Relaxed point defects in NaInSi2P4 (I-4)

Each is one defect in a periodic cell, named by the atoms that it adds and removes. Nearby atoms may have rearranged, and its site needn't be the most stable one. Unless it was free, the lattice is the bulk crystal's, which may come from another functional.

B in place of one Si atom (BIn6Na6P24Si11, charge -1), loosely relaxed in r2SCAN:
48
Lattice="-8.7779 2.926 -5.0824 -2.926 8.7779 5.0824 2.926 8.7779 -5.0824" pbc="T T T"
Na -5.831 11.687 -10.14
In -5.829 8.839 -7.538
Si -2.998 11.708 -7.516
In -5.86 14.574 -7.504
P -7.299 7.012 -6.319
P -4.519 10.672 -6.166
P -7.159 12.713 -6.187
Na -2.911 8.786 -5.201
Si -5.851 5.84 -5.08
B -5.852 11.691 -5.091
Si 0 11.663 -5.052
Na -2.997 14.64 -5.037
Na -8.754 8.761 -4.908
P -6.869 10.373 -3.986
P -4.845 13.042 -4.004
P -6.999 4.417 -3.766
P -4.69 7.308 -3.835
P 1.145 7.267 -3.809
P -1.121 10.194 -3.781
P -7.042 16.107 -3.835
In -8.704 11.703 -2.67
In -2.992 11.737 -2.678
Si -5.843 8.861 -2.618
Si -5.874 14.553 -2.631
In -2.934 5.862 -2.512
Si 0.08 8.756 -2.466
P -1.474 1.765 -1.258
P -7.317 7.701 -1.296
P -10.192 9.958 -1.32
P -4.343 9.957 -1.303
P -7.337 13.461 -1.276
P -1.515 13.482 -1.318
P -4.374 15.718 -1.336
P -4.37 4.074 -1.197
P -1.446 7.603 -1.216
Na 0.019 11.673 -0.156
Si -8.799 8.791 -0.008
Si -2.911 8.802 -0.028
Na -5.894 11.651 0.037
Si -2.942 14.609 -0.016
P -4.063 7.34 1.224
P -1.77 10.255 1.241
P -1.791 4.314 1.329
P -7.707 10.224 1.346
P -4.093 13.171 1.267
Si -2.93 5.861 2.533
In -5.857 8.769 2.529
Si -2.921 11.708 2.548

B in place of one Si atom (BIn6Na6P24Si11, charge +1), relaxed in r2SCAN:
48
Lattice="-8.7779 2.926 -5.0824 -2.926 8.7779 5.0824 2.926 8.7779 -5.0824" pbc="T T T"
Na -5.769 11.729 -10.03
In -6.007 8.619 -7.828
P -5.032 10.993 -6.537
P -6.722 12.383 -6.513
P -7.337 7.067 -6.29
Na -3.052 9.061 -5.627
Si -5.765 5.996 -5.095
Si 0.023 11.654 -5.038
Si -5.9 17.54 -5.011
Na -2.934 14.633 -4.888
Na -8.792 8.773 -4.798
B -5.892 11.672 -4.79
P 1.097 7.235 -3.981
P -7.103 15.932 -3.967
P -4.598 7.494 -3.87
P -4.799 13.032 -3.929
P -6.928 4.561 -3.824
P -1.173 10.168 -3.827
P -6.933 10.376 -3.789
In -2.931 5.918 -2.562
Si -0.001 8.623 -2.602
In -2.992 11.718 -2.561
Si -5.88 14.53 -2.6
Si -5.888 3.096 -2.481
In -8.591 5.972 -2.454
Si -5.793 8.906 -2.503
In -8.741 11.751 -2.502
Si 0.012 14.641 -2.474
In -2.822 17.491 -2.436
P -1.507 13.451 -1.257
P -4.42 15.737 -1.31
P -1.418 1.754 -1.213
P -4.344 4.119 -1.168
P -1.421 7.589 -1.196
P -10.199 9.95 -1.22
P -7.295 13.487 -1.173
P -7.226 7.734 -1.144
P -4.339 10.013 -1.148
Na 0.147 11.413 -0.621
Si -3.036 14.532 -0.057
Si -2.843 8.831 0.027
Na -6.077 11.544 0.271
P -1.646 10.31 1.226
P -3.983 7.352 1.278
P -4.138 13.122 1.276
P -1.8 4.256 1.453
P -7.868 10.069 1.658
Si -2.893 11.708 2.546

B in place of one Si atom (BIn6Na6P24Si11, charge +3), loosely relaxed in r2SCAN:
48
Lattice="-8.7779 2.926 -5.0824 -2.926 8.7779 5.0824 2.926 8.7779 -5.0824" pbc="T T T"
Na -5.811 11.731 -10.005
In -6.043 8.553 -8.007
P -5.022 10.953 -6.807
P -6.716 12.373 -6.771
P -7.346 7.204 -6.268
Na -3.034 9.031 -5.697
B -5.878 11.621 -5.163
Si -5.775 6.104 -5.083
Si -0.016 11.697 -5.066
Si -5.856 17.54 -5.056
Na -8.522 9.018 -4.494
Na -3.225 14.519 -4.522
P 1.04 7.198 -4.098
P -7.093 15.879 -4.113
P -6.909 4.582 -3.922
P -4.511 7.522 -3.857
P -1.154 10.133 -3.883
P -5.143 12.498 -3.574
P -6.567 10.843 -3.478
Si -0.01 8.566 -2.661
Si -5.855 3.133 -2.558
In -8.613 6.02 -2.636
Si -5.99 14.581 -2.594
In -2.809 11.528 -2.461
Si 0.006 14.624 -2.498
In -2.927 5.916 -2.446
Si -5.631 8.84 -2.411
In -8.93 11.949 -2.318
P -4.386 15.686 -1.464
P -1.426 1.805 -1.194
P -7.201 7.691 -1.197
P -10.198 9.953 -1.227
P -1.485 13.396 -1.25
P -4.472 4.189 -1.079
P -1.324 7.562 -1.116
P -7.31 13.546 -1.11
P -4.274 9.987 -1.039
Na 0.157 11.281 -0.643
Si -3.1 14.471 -0.108
Si -2.782 8.783 0.101
Na -6.127 11.511 0.279
P -4.014 7.3 1.243
P -1.777 4.364 1.306
P -1.687 10.381 1.262
P -4.219 13.125 1.284
P -7.896 10.005 1.713
In -5.683 8.762 2.605
Si -2.934 11.799 2.588

B in place of one Si atom (BIn6Na6P24Si11, atomic moments summing to 0.5 μB), loosely relaxed in r2SCAN:
48
Lattice="-8.7779 2.926 -5.0824 -2.926 8.7779 5.0824 2.926 8.7779 -5.0824" pbc="T T T"
Na -5.805 11.712 -9.965
In -5.941 8.727 -7.704
Si -2.969 11.777 -7.52
P -4.781 10.828 -6.416
P -6.945 12.516 -6.443
P -7.32 7.043 -6.297
Na -2.99 8.957 -5.483
Si -5.789 5.932 -5.092
Si -5.896 17.562 -5.06
Si 0.022 11.652 -5.038
Na -2.962 14.643 -4.974
B -5.891 11.674 -4.944
Na -8.778 8.766 -4.844
P -4.837 13.044 -4.007
P 1.073 7.236 -3.904
P -4.623 7.426 -3.867
P -6.911 10.377 -3.886
P -7.1 16.015 -3.936
P -6.922 4.503 -3.787
P -1.163 10.173 -3.824
Si -5.818 8.887 -2.567
In -8.747 11.725 -2.582
In -2.999 11.737 -2.643
Si -5.895 14.543 -2.643
In -2.94 5.892 -2.535
Si 0.014 8.683 -2.524
Si -0.01 14.649 -2.509
In -2.882 17.522 -2.488
In -8.67 5.882 -2.45
P -10.224 9.974 -1.251
P -1.536 13.475 -1.297
P -4.418 15.718 -1.342
P -1.425 1.742 -1.216
P -4.347 4.088 -1.173
P -1.447 7.589 -1.192
P -7.277 7.724 -1.227
P -4.334 9.99 -1.241
P -7.323 13.479 -1.248
Na 0.088 11.519 -0.493
Si -2.882 8.824 0.003
Si -3.028 14.556 -0.043
Na -5.99 11.601 0.106
P -1.698 10.3 1.213
P -4.033 7.357 1.253
P -4.137 13.128 1.278
P -1.801 4.286 1.406
P -7.764 10.153 1.47
Si -2.904 11.705 2.549

B in place of one Si atom (BIn6Na6P24Si11, charge +2, atomic moments summing to 0.5 μB), loosely relaxed in r2SCAN:
48
Lattice="-8.7779 2.926 -5.0824 -2.926 8.7779 5.0824 2.926 8.7779 -5.0824" pbc="T T T"
Na -5.79 11.73 -9.998
In -6.027 8.575 -7.937
P -5.034 10.971 -6.669
P -6.721 12.372 -6.631
P -7.347 7.138 -6.286
Na -3.047 9.065 -5.65
Si -5.773 6.052 -5.097
B -5.886 11.64 -4.972
Si 0.003 11.675 -5.049
Si -5.874 17.551 -5.043
Na -3.079 14.587 -4.676
Na -8.653 8.885 -4.636
P -7.089 15.912 -4.054
P 1.062 7.216 -4.041
P -6.919 4.577 -3.869
P -4.553 7.503 -3.871
P -1.163 10.153 -3.842
P -4.926 12.806 -3.736
P -6.771 10.575 -3.596
Si -0.004 8.592 -2.625
Si -5.926 14.556 -2.616
Si -5.87 3.115 -2.521
In -2.934 5.908 -2.505
In -8.604 6.002 -2.546
Si -5.714 8.862 -2.472
In -2.895 11.625 -2.499
Si 0.006 14.635 -2.481
In -8.825 11.844 -2.428
In -2.792 17.512 -2.441
P -4.419 15.726 -1.37
P -1.421 1.779 -1.198
P -1.367 7.56 -1.155
P -7.211 7.705 -1.165
P -10.201 9.961 -1.226
P -1.5 13.433 -1.246
P -7.312 13.526 -1.16
P -4.414 4.158 -1.113
P -4.293 9.981 -1.105
Na 0.15 11.358 -0.65
Si -3.081 14.503 -0.08
Si -2.805 8.798 0.064
Na -6.106 11.516 0.214
P -1.663 10.344 1.237
P -3.992 7.33 1.27
P -4.191 13.111 1.27
P -1.794 4.309 1.387
P -7.871 10.05 1.672
Si -2.916 11.75 2.562
